Relaxed surfaces of ScB12 (Fm-3m)

Miller indices refer to the conventional cell with roughly a = 7.4 Å. A slab's termination, or an adsorbate's site, needn't be the most stable one. Unless it was free, the lattice is the bulk crystal's, which may come from another functional.

A (100) slab (36 B and 3 Sc atoms), relaxed in r2SCAN with the first 13 atoms held:
39
Lattice="5.2327 0 0 0 5.2327 0 0 0 24.7472" pbc="T T F"
B 1.772 0 11.15
B 3.461 0 11.15
B 0 1.772 11.15
Sc 2.616 2.616 11.15
B 0 3.461 11.15
B 0.886 0.886 12.403
B 4.347 0.886 12.403
B 0.886 4.347 12.403
B 4.347 4.347 12.403
B 1.73 1.73 13.597
B 3.502 1.73 13.597
B 1.73 3.502 13.597
B 3.502 3.502 13.597
B 2.344 1.079 7.351
B 1.079 2.344 7.351
B 4.66 2.552 7.632
B 2.552 4.66 7.632
Sc 0.059 0.059 7.721
B 3.639 3.639 8.477
B 3.529 1.727 8.586
B 1.727 3.529 8.586
B 1.778 1.778 8.816
B 0.898 0.898 9.945
B 4.346 0.915 9.885
B 0.915 4.346 9.885
B 4.373 4.373 9.856
Sc 5.23 5.23 14.603
B 2.598 0.855 14.873
B 0.855 2.598 14.873
B 4.376 2.637 14.874
B 2.637 4.376 14.874
B 3.645 1.587 16.093
B 1.587 3.645 16.093
B 1.961 1.961 16.268
B 3.27 3.27 16.271
B 4.644 0.586 17.089
B 0.983 0.983 17.08
B 4.248 4.248 17.084
B 0.586 4.644 17.089

A (110) slab (96 B and 8 Sc atoms), relaxed in r2SCAN with the first 46 atoms held:
104
Lattice="5.2327 0 0 0 14.8002 0 0 0 25.3653" pbc="T T F"
B 0 3.7 10.911
B 0 11.1 10.911
B 1.73 1.253 10.952
B 3.502 1.253 10.952
B 1.73 6.147 10.952
B 3.502 6.147 10.952
B 1.73 8.653 10.952
B 3.502 8.653 10.952
B 1.73 13.547 10.952
B 3.502 13.547 10.952
B 2.616 0 11.838
B 0.886 2.447 11.797
B 4.347 2.447 11.797
B 0.886 4.953 11.797
B 4.347 4.953 11.797
B 2.616 7.4 11.838
B 0.886 9.847 11.797
B 4.347 9.847 11.797
B 0.886 12.353 11.797
B 4.347 12.353 11.797
Sc 0 0 12.683
B 1.772 3.7 12.683
B 3.461 3.7 12.683
Sc 0 7.4 12.683
B 1.772 11.1 12.683
B 3.461 11.1 12.683
B 2.616 0 13.527
B 2.616 7.4 13.527
B 0.886 2.447 13.569
B 4.347 2.447 13.569
B 0.886 4.953 13.569
B 4.347 4.953 13.569
B 0.886 9.847 13.569
B 4.347 9.847 13.569
B 0.886 12.353 13.569
B 4.347 12.353 13.569
B 1.73 1.253 14.413
B 3.502 1.253 14.413
B 1.73 6.147 14.413
B 3.502 6.147 14.413
B 1.73 8.653 14.413
B 3.502 8.653 14.413
B 1.73 13.547 14.413
B 3.502 13.547 14.413
B 0 3.7 14.455
B 0 11.1 14.455
B 5.14 3.703 7.471
B 5.14 11.097 7.471
Sc 0.1 7.4 7.69
B 4.485 2.425 8.281
B 4.478 5.007 8.31
B 2.34 7.4 8.272
B 4.478 9.793 8.31
B 4.485 12.375 8.281
B 1.003 2.872 8.461
B 0.982 4.611 8.471
B 0.982 10.189 8.471
B 1.003 11.928 8.461
B 2.308 0 8.655
B 3.567 1.213 9.013
B 3.546 6.251 9.026
B 3.546 8.549 9.026
B 3.567 13.587 9.013
B 1.766 1.495 9.155
B 1.799 5.992 9.151
B 1.799 8.808 9.151
B 1.766 13.305 9.155
B 4.974 3.741 9.32
B 4.974 11.06 9.32
B 0.916 0 9.802
B 0.938 7.4 9.923
B 4.427 0 9.951
B 4.449 7.4 10.014
Sc 2.651 3.753 10.267
Sc 2.651 11.047 10.267
Sc 2.582 3.647 15.098
Sc 2.582 11.153 15.098
B 0.783 0 15.351
B 4.295 0 15.442
B 0.805 7.4 15.414
B 4.317 7.4 15.564
B 0.258 3.66 16.045
B 0.258 11.141 16.045
B 3.434 1.408 16.215
B 3.467 5.905 16.21
B 3.467 8.895 16.21
B 3.434 13.392 16.215
B 1.687 1.149 16.34
B 1.687 13.652 16.34
B 1.665 6.187 16.353
B 1.665 8.613 16.353
B 2.925 7.4 16.71
B 4.251 2.789 16.894
B 4.23 4.528 16.904
B 4.23 10.272 16.904
B 4.251 12.011 16.894
B 2.892 0 17.093
B 0.755 2.393 17.055
B 0.748 4.975 17.084
B 0.748 9.825 17.084
B 0.755 12.407 17.055
Sc 5.133 0 17.675
B 0.093 3.697 17.894
B 0.093 11.104 17.894

A (210) slab (84 B and 7 Sc atoms), relaxed in r2SCAN with the first 34 atoms held:
91
Lattice="7.4001 0 0 -3.7 8.2735 0 0 0 26.483" pbc="T T F"
Sc 0 0 11.293
B 0 2.749 11.267
B 3.7 5.524 11.32
B -1.253 3.87 11.827
B 1.253 3.87 11.827
B 2.447 1.121 11.854
B 4.953 1.121 11.854
B 0 6.593 11.854
B 1.253 2.189 12.388
B 6.147 2.189 12.388
B 0 4.99 12.388
B -1.253 7.713 12.414
B 1.253 7.713 12.414
Sc 3.7 3.309 12.948
B 3.7 6.059 12.922
B 3.7 0.56 12.974
B 0 1.628 13.509
B -1.253 4.43 13.509
B 1.253 4.43 13.509
B -2.447 7.179 13.482
B 2.447 7.179 13.482
B 0 0.026 14.043
B -2.447 5.498 14.043
B 2.447 5.498 14.043
B 1.253 2.749 14.069
B 6.147 2.749 14.069
B 3.7 1.094 14.577
B 0 3.87 14.629
Sc 0 6.619 14.603
B 2.447 2.215 15.137
B 4.953 2.215 15.137
B 3.7 4.938 15.163
B -2.447 7.74 15.163
B 2.447 7.74 15.163
B -0.755 6.4 8.084
B 0.753 6.403 8.087
B 3.699 5.085 8.187
Sc 3.7 1.666 8.303
B 0 0.139 8.619
B -2.227 5.78 8.556
B 2.225 5.781 8.557
B 1.448 2.716 8.747
B 5.951 2.716 8.747
B 1.346 1.102 8.926
B 6.054 1.102 8.925
B 3.7 6.723 8.908
B 2.522 3.973 8.962
B 4.877 3.973 8.962
B -0.001 2.31 9.59
B 0.001 7.497 9.585
Sc 0 4.854 9.864
B 2.566 0.557 10.079
B 4.834 0.557 10.079
B 3.7 3.365 10.195
B -2.532 6.197 10.267
B 2.532 6.198 10.267
B 2.413 4.467 10.736
B 4.986 4.466 10.736
B 3.7 1.735 10.765
B -1.301 7.215 10.778
B 1.302 7.216 10.779
B 2.425 0.539 15.661
B 4.975 0.539 15.661
B 3.7 3.362 15.688
B -2.393 6.056 15.666
B 2.393 6.056 15.667
Sc 0 1.498 16.088
B 0 4.138 16.33
B 3.7 7.096 16.267
B -1.14 5.536 16.668
B 1.14 5.536 16.668
B 3.7 0.11 16.89
B 2.667 2.909 17.022
B 4.733 2.91 17.022
B 2.28 1.08 17.298
B 5.121 1.08 17.297
B 0 6.749 17.307
B -1.362 4.095 17.55
B 1.362 4.095 17.549
B 3.7 1.715 17.749
Sc 3.7 5.163 17.663
B 0.001 3.055 18.033
B 3.7 7.408 17.976
B -1.019 5.889 18.44
B 1.02 5.889 18.44
B 1.26 0.456 18.514
B 6.141 0.457 18.512
B 0.001 1.503 18.717
B -2.191 7.094 18.682
B 2.191 7.094 18.681
B 0 4.477 18.77

A (331) slab (84 B and 7 Sc atoms), relaxed in r2SCAN:
91
Lattice="5.2327 0 0 2.6163 11.4043 0 0 0 26.8379" pbc="T T F"
B 2.772 0.551 7.55
B 5.555 4.312 7.749
B 3.324 2.019 8.048
B 4.202 5.174 8.025
B 5.653 5.865 8.172
B 1.627 1.55 8.291
B 4.17 3.425 8.378
Sc 5.158 8.406 8.548
B 0.843 3.004 8.585
B 6.029 10.911 8.664
B 4.298 11.322 8.736
B 1.48 4.69 9.077
B 3.132 4.686 9.129
B 2.895 8.617 9.119
B 2.878 0.982 9.392
B 6.939 9.864 9.613
B 4.288 6.041 9.662
B 6.079 6.352 9.695
B 3.461 10.157 9.668
Sc 5.205 1.102 10.235
B 5.901 3.544 10.247
B 6.947 7.729 10.165
B 4.163 3.938 10.331
B 3.467 7.464 10.259
B 5.433 5.134 10.779
B 4.298 8.985 10.762
B 6.005 9.015 10.839
B 2.769 1.412 10.985
B 1.61 2.704 11.422
B 3.48 10.46 11.434
B 3.362 2.969 11.503
B 6.926 10.362 11.478
Sc 2.594 5.433 11.797
B 1.704 0.4 12.038
B 3.502 7.927 11.977
B 6.952 8.03 11.975
B 3.469 0.301 12.101
B 4.294 1.792 12.513
B 5.309 5.554 12.464
B 0.763 1.777 12.606
B 2.681 9.396 12.596
B 4.377 6.969 13.05
B 1.706 3.219 13.133
B 6.166 7.003 13.053
B 3.487 3.21 13.217
Sc 5.233 9.604 13.419
B 4.362 4.593 13.621
B 6.142 4.584 13.705
B 1.683 0.799 13.785
B 3.472 0.834 13.788
B 1.853 6.026 14.232
B 2.551 9.811 14.242
B 3.555 6.011 14.325
B 2.54 2.249 14.374
B 4.38 7.502 14.737
B 6.145 7.403 14.799
B 3.514 11.178 14.863
B 6.964 11.28 14.861
Sc 5.255 2.37 15.041
B 4.487 4.834 15.335
B 6.239 5.099 15.415
B 6.986 8.748 15.403
B 3.54 8.845 15.36
B 5.08 6.391 15.853
B 4.46 10.193 15.998
B 2.416 2.669 16.059
B 6.167 10.222 16.076
B 3.686 3.865 16.507
B 4.382 0.339 16.579
B 1.948 4.259 16.591
Sc 2.644 6.701 16.603
B 0.902 0.074 16.673
B 1.77 1.451 17.142
B 3.561 1.762 17.175
B 7.005 9.05 17.17
B 3.526 9.344 17.225
B 4.971 6.821 17.446
B 4.717 3.117 17.709
B 7.57 10.59 17.719
B 1.136 3.113 17.761
B 6.168 7.885 18.102
B 4.436 8.296 18.173
B 1.774 4.798 18.253
Sc 5.307 10.802 18.29
B 3.679 4.378 18.46
B 6.222 6.253 18.547
B 2.196 1.938 18.666
B 3.647 2.629 18.813
B 4.525 5.784 18.789
B 2.294 3.491 19.089
B 5.077 7.252 19.288

A (311) slab (60 B and 5 Sc atoms), relaxed in r2SCAN with the first 26 atoms held:
65
Lattice="5.2327 0 0 -2.6163 8.6774 0 0 0 26.0561" pbc="T T F"
B -0.844 7.1 11.192
B 0.844 7.1 11.192
B 0 0.025 11.948
B 0.886 2.888 11.912
B 4.347 2.888 11.912
B -1.73 5.764 11.948
B 1.73 5.764 11.948
Sc 2.616 0.789 12.308
B 0 1.553 12.668
B -0.886 4.491 12.668
B 0.886 4.491 12.668
B -1.73 7.367 12.703
B 1.73 7.367 12.703
B 1.772 3.155 13.424
B 3.461 3.155 13.424
B -0.886 7.621 14.144
B 0.886 7.621 14.144
B 0.886 1.82 14.179
B 4.347 1.82 14.179
B 0 4.758 14.179
Sc 2.616 5.522 14.539
B 1.73 0.547 14.899
B 3.502 0.547 14.899
B -0.886 3.423 14.935
B 0.886 3.423 14.935
B 0 6.286 14.899
B 0.868 4.809 7.637
B 2.989 2.438 7.67
B -0.659 5.292 7.722
B -0.105 7.974 7.777
B 1.969 3.733 8.05
Sc 0.07 0.05 8.103
B 2.725 0.874 8.057
B -1.151 6.808 8.125
B 3.692 3.857 8.165
B 0.522 6.427 8.331
B 0.995 2.412 8.878
B 4.486 2.414 8.883
B 3.649 1.024 9.61
B 1.839 1.074 9.665
B 2.739 4.019 9.72
B 1.608 6.693 9.674
B -1.928 7.022 9.663
Sc 0.081 4.645 10.233
B 1.85 8.347 10.329
B 1.768 2.702 10.445
B 2.689 5.528 10.44
B 3.555 2.6 10.464
B -1.636 8.511 10.499
B -1.778 7.848 15.64
B 1.735 7.844 15.66
B 3.369 3.765 16.227
B 1.699 3.442 16.448
B 2.729 0.849 16.51
B -0.936 6.529 16.507
B 0.833 6.482 16.491
Sc -0.013 1.655 16.557
B 2.94 2.432 17.188
B 1.698 5.205 17.229
B 3.367 5.255 17.155
B 0.994 8.078 17.238
B -0.94 8.217 17.188
B 0.538 3.965 17.564
B 2.66 8.11 17.594
B -1.074 3.579 17.726

A (211) slab (84 B and 7 Sc atoms), relaxed in r2SCAN with the first 29 atoms held:
91
Lattice="5.2327 0 0 0 12.8173 0 0 0 25.0103" pbc="T T F"
B 2.616 4.962 10.983
B 0.886 9.234 11.007
B 4.347 9.234 11.007
B 1.73 7.855 11.494
B 3.502 7.855 11.494
B 0 12.128 11.518
Sc 2.616 0 12.006
B 0.886 2.136 11.982
B 4.347 2.136 11.982
B 0.844 6.409 12.006
B 4.388 6.409 12.006
B 0.886 10.681 12.03
B 4.347 10.681 12.03
B 0 0.689 12.493
B 1.73 4.962 12.517
B 3.502 4.962 12.517
B 0.886 3.583 13.005
B 4.347 3.583 13.005
B 2.616 7.855 13.029
B 1.772 2.136 13.516
B 3.461 2.136 13.516
B 1.73 6.409 13.54
B 3.502 6.409 13.54
Sc 0 8.545 13.516
B 1.73 10.681 13.492
B 3.502 10.681 13.492
B 0.886 0.689 14.028
B 4.347 0.689 14.028
B 2.616 9.234 14.004
B 3.503 1.835 7.544
B 2.035 2.45 7.647
B 1.854 11.836 7.56
B 3.7 6.737 7.734
Sc 4.934 12.756 7.67
B 4.237 4.992 7.797
B 3.072 10.891 7.837
B 2.119 6.352 7.865
B 2.18 0.738 8.008
B 3.324 3.53 8.147
B 0.669 5.082 8.192
B 4.944 7.747 8.475
B 1.572 3.693 8.63
B 0.911 10.883 8.831
B 0.872 2.002 8.872
B 4.416 2.136 8.949
B 4.314 10.652 8.869
B 0.978 6.669 9.001
B 4.61 6.138 9.104
Sc 2.655 8.54 9.137
B 3.464 0.716 9.406
B 5.219 9.226 9.376
B 1.737 0.72 9.693
B 4.347 12.119 9.926
B 2.68 3.617 9.991
B 0.889 12.149 10.066
B 1.707 2.238 10.499
B 3.501 2.163 10.483
B 3.629 6.317 10.499
B 1.858 6.49 10.471
B 1.76 10.652 10.454
B 3.465 10.681 10.481
Sc 0.021 4.267 10.664
B 5.213 3.589 14.542
B 1.686 12.128 14.501
B 3.477 12.11 14.573
Sc 2.565 4.199 14.896
B 0.82 6.349 14.903
B 4.326 6.527 15.017
B 4.379 10.631 15.015
B 4.419 2.094 15.064
B 0.946 2.223 15.056
B 0.827 10.707 15.072
B 0.053 4.963 15.536
B 1.522 9.108 15.492
B 0.513 7.722 15.896
B 3.279 9.283 15.887
B 2.426 12.096 16.129
Sc 5.102 0.039 16.329
B 4.054 7.798 16.304
B 2.045 10.415 16.368
B 1.867 2.396 16.535
B 1.457 6.207 16.506
B 3.612 10.887 16.536
B 3.585 2.014 16.567
B 3.175 6.383 16.585
B 2.455 0.824 16.738
B 4.056 4.876 16.999
B 4.79 6.467 17.162
B 3.156 3.419 17.332
B 0.484 4.991 17.325
B 1.612 3.84 17.602
